Relaxed structures from a DFT study of an ordered monolayer of the carboxylic acid C9H18O2 (R-COOH → RCOO* + ½ H2, R = octyl) on bare Au(111)

They can include metastable forms, forms that only their symmetry keeps from distorting, and reference structures, such as a clean host or a free molecule. Many lattices were held, and may come from another functional. Learned potentials proposed many of the starting structures, and made any amorphous part.

A slab (20 Au, 18 C, 34 H and 4 O atoms), relaxed in rev-vdW-DF2 with the first 10 atoms held:
76
Lattice="-1.4497 7.5328 0 -4.3491 -2.5109 0 0 0 42" pbc="T T F"
Au -4.349 -0.837 1
Au -1.45 -0.837 1
Au -2.899 1.674 1
Au -4.349 4.185 1
Au -1.45 4.185 1
Au -2.899 -1.674 3.367
Au -4.349 0.837 3.367
Au -1.45 0.837 3.367
Au -2.899 3.348 3.367
Au -1.45 5.859 3.367
Au -2.888 -0.027 5.744
Au -5.755 4.991 5.718
Au -2.849 4.955 5.745
Au -4.32 2.483 5.771
Au -1.419 2.458 5.806
Au -4.302 -0.931 8.144
Au -2.866 1.583 8.134
Au -4.313 4.144 8.113
Au -2.852 6.638 8.056
Au -1.42 4.136 8.15
O -3.145 1.569 10.312
O -1.092 4.151 10.344
O -4.321 4.447 10.326
O -4.235 -1.246 10.382
C -4.288 1.579 10.876
C -4.979 5.369 10.91
C -4.244 1.53 12.397
C -4.926 5.341 12.43
H -1.257 2.384 12.588
H -1.905 6.143 12.573
H -3.307 1.022 12.678
H -4.135 2.576 12.739
H -4.002 4.82 12.724
H -3.423 -1.158 12.804
H -1.259 0.17 12.801
H -2.011 3.95 12.833
C -1.79 7.137 13.042
C -1.097 3.371 13.055
C -0.893 3.234 14.564
C -1.617 6.997 14.556
H -4.305 0.162 14.751
H -2.222 1.55 14.84
H -5.029 3.929 14.754
H -2.945 5.308 14.824
H -4.362 -2.046 15
H -5.075 1.722 15.01
H -2.252 -0.662 15.141
H -2.972 3.111 15.166
C -2.035 2.537 15.3
C -2.765 6.298 15.281
C -1.752 2.359 16.792
C -2.487 6.126 16.776
H -0.816 1.779 16.912
H -1.548 5.55 16.899
H -3.096 0.689 17.081
H -3.828 4.454 17.067
H -0.839 -0.42 17.23
H -1.548 3.344 17.25
H -3.088 -1.515 17.464
H -3.805 2.254 17.474
C -3.605 5.426 17.545
C -2.874 1.661 17.56
C -2.548 1.435 19.037
C -3.271 5.198 19.021
H -1.62 0.838 19.108
H -2.34 4.606 19.086
H -3.929 -0.226 19.323
H -4.649 3.535 19.306
H -2.318 2.402 19.518
H -3.045 6.165 19.503
C -3.668 0.731 19.799
H -4.582 1.346 19.82
C -4.383 4.487 19.788
H -5.297 5.101 19.825
H -3.384 0.521 20.843
H -4.088 4.268 20.827

A slab (20 Au, 18 C, 34 H and 4 O atoms), relaxed in rev-vdW-DF2 with the first 10 atoms held:
76
Lattice="-1.4497 7.5328 0 -4.3491 -2.5109 0 0 0 42" pbc="T T F"
Au -4.349 -0.837 1
Au -1.45 -0.837 1
Au -2.899 1.674 1
Au -4.349 4.185 1
Au -1.45 4.185 1
Au -2.899 -1.674 3.367
Au -4.349 0.837 3.367
Au -1.45 0.837 3.367
Au -2.899 3.348 3.367
Au -1.45 5.859 3.367
Au -4.292 2.494 5.749
Au -1.411 2.477 5.714
Au -2.869 -0.017 5.791
Au -5.772 4.996 5.769
Au -2.902 5.003 5.75
Au -1.406 4.161 8.038
Au -4.314 -0.819 8.113
Au -2.852 1.694 8.15
Au -2.853 6.653 8.111
Au -4.32 4.168 8.18
O -4.523 -0.757 10.314
O -2.468 1.772 10.346
O -2.713 6.374 10.289
O -4.778 3.7 10.38
C -1.312 1.708 10.879
C -1.6 6.09 10.853
H -2.274 4.525 12.078
C -1.762 5.493 12.247
C -1.32 1.532 12.392
H -3.653 -1.756 12.53
H -4.168 2.1 12.501
H -1.896 0.605 12.565
H -1.933 2.345 12.818
H -2.495 6.113 12.793
H -3.813 -0.072 13.02
C -4.829 2.796 13.045
C -4.308 -1.057 13.078
H -4.284 3.757 13.093
H -1.285 3.834 14.42
C -4.468 -1.486 14.538
C -5.11 2.297 14.464
H -0.637 0.046 14.567
H -3.16 1.442 14.844
H -3.928 5.236 14.824
H -1.464 5.501 14.965
H -0.795 1.731 15.057
C -3.168 -1.598 15.334
C -3.855 2.155 15.325
H -2.656 -0.618 15.351
H -3.321 3.125 15.356
H -4.676 0.723 16.721
H -5.384 4.486 16.738
C -4.147 1.694 16.753
C -4.863 5.462 16.768
H -2.192 0.853 17.142
H -2.899 4.631 17.126
H -4.849 2.402 17.231
H -4.116 -1.374 17.264
C -2.898 1.557 17.623
C -3.602 5.33 17.618
H -2.37 2.528 17.666
H -3.079 6.304 17.661
H -3.743 0.115 18.986
C -3.198 1.075 19.044
H -4.43 3.879 18.98
C -3.891 4.842 19.039
H -1.224 0.229 19.42
H -1.917 3.996 19.407
H -3.889 1.784 19.535
H -4.584 5.546 19.535
C -1.947 0.904 19.905
C -2.636 4.673 19.894
H -1.441 1.868 20.07
H -2.128 5.637 20.052
H -2.189 0.482 20.894
H -2.873 4.254 20.885

A slab (20 Au, 18 C, 34 H and 4 O atoms), relaxed in rev-vdW-DF2 with the first 10 atoms held:
76
Lattice="-1.4497 7.5328 0 -4.3491 -2.5109 0 0 0 42" pbc="T T F"
Au -4.349 -0.837 1
Au -1.45 -0.837 1
Au -2.899 1.674 1
Au -4.349 4.185 1
Au -1.45 4.185 1
Au -2.899 -1.674 3.367
Au -4.349 0.837 3.367
Au -1.45 0.837 3.367
Au -2.899 3.348 3.367
Au -1.45 5.859 3.367
Au -4.29 2.475 5.744
Au -1.412 2.46 5.714
Au -2.898 4.991 5.749
Au -2.864 -0.03 5.8
Au -5.773 4.981 5.765
Au -1.398 4.117 8.038
Au -4.318 -0.876 8.097
Au -4.314 4.107 8.142
Au -2.856 6.595 8.131
Au -2.839 1.632 8.18
O -4.454 -0.739 10.281
O -4.71 3.783 10.322
O -2.653 6.375 10.335
O -2.395 1.856 10.4
C -1.225 1.848 10.89
C -1.508 6.222 10.87
C -1.092 1.964 12.406
H -2.876 4.269 12.432
C -1.487 5.93 12.365
H -4.926 2.83 12.561
H -1.002 3.042 12.633
H -4.472 -0.993 12.684
H -3.622 5.832 12.716
H -2.433 0.323 12.791
C -2.72 5.236 12.942
H -1.328 6.901 12.869
H -3.163 1.906 13.009
C -2.238 1.333 13.19
C -2.551 5.05 14.452
H -1.628 4.467 14.642
C -1.94 1.259 14.687
H -3.891 3.369 14.738
H -0.993 0.707 14.845
H -2.372 6.036 14.92
H -4.646 4.942 14.999
H -3.235 -0.426 15.077
H -1.759 2.275 15.086
C -3.714 4.37 15.172
H -3.998 1.141 15.345
C -3.051 0.584 15.488
C -3.469 4.241 16.676
H -2.526 3.684 16.84
C -2.748 0.477 16.982
H -4.785 2.553 17.001
H -1.8 -0.079 17.122
H -3.298 5.246 17.106
H -5.539 4.117 17.298
H -4.047 -1.209 17.355
H -2.562 1.486 17.394
C -4.598 3.551 17.439
H -4.802 0.355 17.65
C -3.856 -0.206 17.78
C -4.314 3.405 18.935
H -3.374 2.838 19.068
C -3.544 -0.339 19.271
H -1.295 4.223 19.283
H -2.598 -0.9 19.389
H -4.126 4.401 19.372
H -0.522 0.483 19.637
H -2.031 5.799 19.622
H -3.352 0.66 19.7
C -1.094 5.224 19.695
H -1.238 2.058 20.029
C -0.303 1.476 20.059
H -5.206 2.596 20.765
H -4.377 -1.172 21.117

A slab (12 Au, 9 C, 17 H and 2 O atoms), relaxed in rev-vdW-DF2 with the first 6 atoms held:
40
Lattice="0 5.0219 0 -4.3491 -2.5109 0 0 0 42" pbc="T T F"
Au -1.45 -0.837 1
Au -2.899 1.674 1
Au 0 1.674 1
Au -2.899 -1.674 3.367
Au -1.45 0.837 3.367
Au 0 3.348 3.367
Au -2.924 0.021 5.734
Au -4.34 -2.488 5.77
Au -1.471 2.495 5.767
Au -1.494 -0.808 8.072
Au -0.051 1.717 8.13
Au -2.957 1.702 8.177
O -4.123 -0.649 10.324
O -2.982 1.338 10.405
C -3.468 0.274 10.909
H -2.168 -0.392 12.424
C -3.187 0.042 12.393
H -4.286 -1.8 12.457
H -3.117 1.022 12.894
C -4.174 -0.896 13.081
H -0.825 2.089 13.112
H -2.739 3.248 14.438
C -3.734 -1.288 14.491
H -0.538 4.416 14.536
H -3.593 -0.383 15.114
C -0.37 0.28 15.18
H -1.356 0.779 15.267
H -3.276 1.823 16.468
C -4.258 2.327 16.562
H -1.077 3.017 16.601
H -4.08 -1.812 17.207
C -0.897 3.897 17.249
H -1.878 -0.619 17.346
H -3.806 0.402 18.527
C -0.434 3.423 18.628
H -1.616 1.591 18.69
C -1.434 2.488 19.304
H -0.251 4.302 19.272
H -2.406 2.988 19.449
H -1.078 2.155 20.291

A slab (12 Au, 9 C, 17 H and 2 O atoms), relaxed in rev-vdW-DF2 with the first 6 atoms held:
40
Lattice="0 5.0219 0 -4.3491 -2.5109 0 0 0 42" pbc="T T F"
Au -1.45 -0.837 1
Au -2.899 1.674 1
Au 0 1.674 1
Au -2.899 -1.674 3.367
Au -1.45 0.837 3.367
Au 0 3.348 3.367
Au -2.878 0.006 5.735
Au -4.341 2.487 5.769
Au -1.46 2.532 5.768
Au -4.327 -0.834 8.075
Au -2.873 1.669 8.128
Au -1.431 4.191 8.175
O -2.795 1.423 10.322
O -1.658 -0.569 10.411
C -2.258 0.431 10.918
C -2.343 0.508 12.436
H -1.278 2.391 12.382
H -3.352 0.876 12.679
H -2.22 -0.5 12.864
H -0.292 1.021 12.935
C -1.297 1.479 13.006
C -1.622 1.847 14.456
H -2.629 2.31 14.483
H -0.497 3.696 14.465
H -1.701 0.927 15.068
C -0.622 2.802 15.106
H -3.974 -0.19 15.155
H -2.042 3.736 16.441
H -4.253 -2.452 16.542
C -1.051 3.245 16.506
H -1.201 2.352 17.144
C -0.065 4.193 17.185
H -3.425 1.19 17.267
H -1.502 0.134 18.482
C -0.521 4.65 18.572
H -3.694 -1.046 18.65
H -0.696 3.763 19.207
C -3.872 -1.95 19.255
H -2.898 2.574 19.395
H -4.229 -1.627 20.246

A slab (12 Au, 9 C, 17 H and 2 O atoms), relaxed in rev-vdW-DF2 with the first 6 atoms held:
40
Lattice="0 5.0219 0 -4.3491 -2.5109 0 0 0 42" pbc="T T F"
Au -1.45 -0.837 1
Au -2.899 1.674 1
Au 0 1.674 1
Au -2.899 -1.674 3.367
Au -1.45 0.837 3.367
Au 0 3.348 3.367
Au -4.346 -2.504 5.739
Au -2.931 0.017 5.764
Au -1.451 2.48 5.768
Au -1.485 -0.85 8.063
Au -2.973 1.64 8.145
Au -0.072 1.642 8.168
O -2.833 2.042 10.329
O -3.91 -0.957 10.366
C -3.133 3.176 10.841
H -1.389 3.853 11.755
C -2.377 3.505 12.123
H -3.296 0.405 12.45
H -2.186 2.559 12.651
C -3.008 -0.481 13.042
H -0.675 1.262 13.12
C -4.205 -1.014 13.824
H -2.238 -0.153 13.762
H -3.93 -1.972 14.307
H -0.601 3.438 14.435
C -0.332 2.471 14.901
H -2.37 1.772 15.064
H -3.836 0.177 15.58
C -1.508 1.959 15.729
H -1.243 0.976 16.166
H -2.218 -1.137 16.418
C -1.933 2.906 16.85
H -3.952 2.172 17.018
H -1.072 3.105 17.514
C -3.091 2.362 17.683
H -2.802 1.378 18.098
H -3.846 -0.754 18.425
C -3.518 -1.731 18.817
H -0.005 0.356 19.398
H -2.684 -1.545 19.515

A slab (28 Au, 18 C, 34 H and 4 O atoms), relaxed in rev-vdW-DF2 with the first 14 atoms held:
84
Lattice="-2.8994 10.0437 0 -4.3491 -2.5109 0 0 0 42" pbc="T T F"
Au -4.349 -0.837 1
Au -1.45 -0.837 1
Au -2.899 1.674 1
Au -4.349 4.185 1
Au -1.45 4.185 1
Au -5.799 6.696 1
Au -2.899 6.696 1
Au -2.899 -1.674 3.367
Au -4.349 0.837 3.367
Au -1.45 0.837 3.367
Au -5.799 3.348 3.367
Au -2.899 3.348 3.367
Au -4.349 5.859 3.367
Au -2.899 8.37 3.367
Au -4.34 -2.49 5.738
Au -2.892 0.058 5.739
Au -1.462 2.554 5.741
Au -4.35 2.53 5.779
Au -5.818 5.06 5.754
Au -2.887 5.079 5.77
Au -4.365 7.538 5.801
Au -4.33 -0.77 8.088
Au -1.474 -0.726 8.13
Au -4.369 4.279 8.102
Au -1.475 4.269 8.134
Au -2.909 1.756 8.167
Au -5.834 6.797 8.203
Au -2.928 6.806 8.187
O -1.451 3.97 10.33
O -2.441 1.9 10.375
O -6.028 6.506 10.433
O -2.687 6.955 10.414
C -1.815 2.884 10.89
C -6.504 5.455 10.978
H -3.635 0.264 11.778
H -4.274 -1.369 12.062
C -1.385 2.739 12.336
H -4.205 5.389 12.335
C -4.302 -0.327 12.432
H -4.911 3.774 12.538
C -6.366 5.385 12.493
H -1.413 3.738 12.797
H -2.091 2.08 12.866
C -4.986 4.825 12.879
H -6.479 6.404 12.896
H -2.821 7.263 12.902
H -1.692 -0.229 13.464
C -3.821 -0.245 13.88
H -5.232 8.218 13.866
C -2.403 -0.753 14.132
H -3.882 0.812 14.21
H -2.591 4.919 14.207
C -4.739 4.918 14.388
H -4.524 -0.798 14.535
H -3.284 3.325 14.531
H -4.838 5.975 14.705
C -3.365 4.396 14.802
H -5.528 4.364 14.932
H -2.751 9.492 15.323
C -2.001 -0.547 15.593
H -3.429 7.911 15.726
H -2.069 0.533 15.834
H -5.243 2.023 16.007
C -3.507 8.992 15.959
H -2.748 -1.042 16.245
C -3.039 4.564 16.286
H -1.59 2.959 16.398
C -1.65 4.037 16.648
H -3.108 5.635 16.56
H -3.803 4.046 16.898
H -5.342 6.711 17.218
C -3.166 9.223 17.432
H -6.03 5.127 17.628
H -0.349 0.26 17.654
H -3.459 1.669 17.815
C -6.124 6.21 17.813
C -1.272 4.237 18.115
H -3.927 8.727 18.062
H -4.169 0.103 18.259
C -4.228 1.188 18.444
H -5.672 2.804 18.359
H -2.024 3.745 18.758
H -5.903 6.388 18.878
H -3.959 1.364 19.497

A slab (28 Au, 18 C, 34 H and 4 O atoms), relaxed in rev-vdW-DF2 with the first 14 atoms held:
84
Lattice="-7.2484 2.5109 0 -5.7987 -5.0219 0 0 0 42" pbc="T T F"
Au -8.698 -3.348 1
Au -5.799 -3.348 1
Au -10.148 -0.837 1
Au -7.248 -0.837 1
Au -4.349 -0.837 1
Au -1.45 -0.837 1
Au -5.799 1.674 1
Au -7.248 -4.185 3.367
Au -11.598 -1.674 3.367
Au -8.698 -1.674 3.367
Au -5.799 -1.674 3.367
Au -2.899 -1.674 3.367
Au -7.248 0.837 3.367
Au -4.349 0.837 3.367
Au -4.327 -2.55 5.733
Au -5.803 -0.049 5.729
Au -7.222 2.473 5.731
Au -7.214 -2.569 5.785
Au -10.107 -2.542 5.778
Au -8.698 -0.052 5.756
Au -2.88 -0.002 5.754
Au -5.725 -3.481 8.124
Au -10.118 -0.903 8.146
Au -7.171 -0.912 8.099
Au -4.284 -0.885 8.097
Au -1.406 -0.913 8.121
Au -5.754 1.568 8.123
Au -8.656 -3.443 8.232
O -7.344 -1.046 10.272
O -5.493 -3.488 10.352
O -10.488 -0.578 10.369
O -8.588 -2.961 10.462
C -4.388 -3.19 10.912
C -8.028 -1.914 10.913
H -5.192 -0.845 11.913
H -8.763 0.421 12.057
H -3.448 -0.929 12.19
C -4.469 -2.836 12.389
C -8.166 -1.614 12.405
H -7.051 0.236 12.395
C -4.42 -1.307 12.557
H -9.128 -2.032 12.74
C -8.049 -0.117 12.704
H -5.408 -3.243 12.798
H -7.378 -2.189 12.929
H -10.874 -0.789 12.924
H -5.186 1.154 13.565
H -1.595 -0.213 13.707
C -4.635 -0.892 14.011
H -3.48 0.933 13.952
H -7.136 2.084 14.091
C -8.293 0.259 14.164
C -4.497 0.613 14.243
H -5.636 -1.227 14.345
C -0.905 -0.744 14.39
H -9.302 -0.068 14.478
H -3.91 -1.424 14.657
H -7.584 -0.28 14.821
H -11.097 -1.947 15.274
H -7.509 -3.284 15.364
H -5.799 -3.504 15.741
H -9.397 -2.184 15.679
C -4.772 1.019 15.691
C -1.171 -0.304 15.829
C -6.816 -3.819 16.042
C -10.42 -2.504 15.95
H -5.793 0.7 15.973
H -2.19 -0.613 16.126
H -4.09 0.464 16.363
H -7.734 1.669 16.513
H -4.002 -2.549 16.958
H -7.653 -1.326 17.009
C -10.712 -2.105 17.397
H -5.942 -1.512 17.446
C -7.08 -3.376 17.483
H -9.564 -0.248 17.471
C -10.593 -0.601 17.641
H -11.727 -2.448 17.666
C -6.96 -1.864 17.676
H -8.089 -3.713 17.783
H -10.024 -2.645 18.072
H -6.376 -3.894 18.159
H -3.624 -2.841 18.672
H -7.192 -1.565 18.711

A slab (28 Au, 18 C, 34 H and 4 O atoms), relaxed in rev-vdW-DF2 with the first 14 atoms held:
84
Lattice="-7.2484 2.5109 0 -5.7987 -5.0219 0 0 0 42" pbc="T T F"
Au -8.698 -3.348 1
Au -5.799 -3.348 1
Au -10.148 -0.837 1
Au -7.248 -0.837 1
Au -4.349 -0.837 1
Au -1.45 -0.837 1
Au -5.799 1.674 1
Au -7.248 -4.185 3.367
Au -11.598 -1.674 3.367
Au -8.698 -1.674 3.367
Au -5.799 -1.674 3.367
Au -2.899 -1.674 3.367
Au -7.248 0.837 3.367
Au -4.349 0.837 3.367
Au -7.266 -2.556 5.737
Au -4.341 -2.553 5.739
Au -5.78 -0.056 5.733
Au -7.237 2.455 5.721
Au -10.124 -2.542 5.772
Au -2.901 -0.051 5.765
Au -8.702 -0.015 5.792
Au -8.688 -3.47 8.145
Au -5.802 -3.443 8.052
Au -10.12 -1.005 8.147
Au -5.823 1.559 8.13
Au -7.237 -0.939 8.153
Au -4.414 -0.905 8.166
Au -1.444 -0.943 8.167
O -3.752 -2.614 9.963
O -1.303 -0.311 10.342
O -8.637 -3.647 10.354
H -8.43 -0.167 10.82
C -2.01 0.582 10.918
C -3.241 -2.448 11.188
H -9.259 -1.688 11.155
C -9.179 -0.64 11.488
O -3.839 -1.737 11.998
C -7.643 -4.299 12.424
H -7.133 2.34 12.362
H -5.657 -3.428 12.469
H -6.794 -1.505 12.568
H -6.726 0.249 12.614
H -8.144 -3.374 12.747
C -6.172 -4.33 12.846
C -8.715 -0.546 12.944
H -2.401 -0.122 12.866
C -7.196 -0.625 13.105
H -9.082 0.397 13.384
H -9.191 -1.352 13.531
H -11.239 -2.691 14.113
H -4.808 -1.465 14.099
C -5.988 -4.434 14.36
H -4.831 0.264 14.387
H -4.061 -3.473 14.456
C -6.764 -0.69 14.573
C -11.756 -1.933 14.735
H -0.678 -0.334 14.726
C -5.247 -0.695 14.755
H -6.498 -3.594 14.868
H -7.194 -1.601 15.033
H -7.21 0.158 15.13
H -2.834 -1.653 15.604
H -9.459 -2.933 15.829
H -2.874 0.065 15.992
C -11.464 -2.225 16.207
H -9.548 -1.223 16.249
C -4.781 -0.934 16.191
C -3.255 -0.92 16.318
C -9.964 -2.215 16.505
H -5.17 -1.907 16.545
H -6.095 1.815 16.481
H -4.727 -3.992 16.848
H -5.216 -0.174 16.868
H -7.561 -3.216 17.548
C -2.748 -1.227 17.726
H -1.646 -1.229 17.769
C -9.601 -2.551 17.95
H -7.692 -1.497 17.987
H -3.098 -2.214 18.066
H -9.993 -3.553 18.203
C -8.094 -2.502 18.2
H -3.108 -0.481 18.453
H -10.114 -1.847 18.631
H -7.842 -2.752 19.243
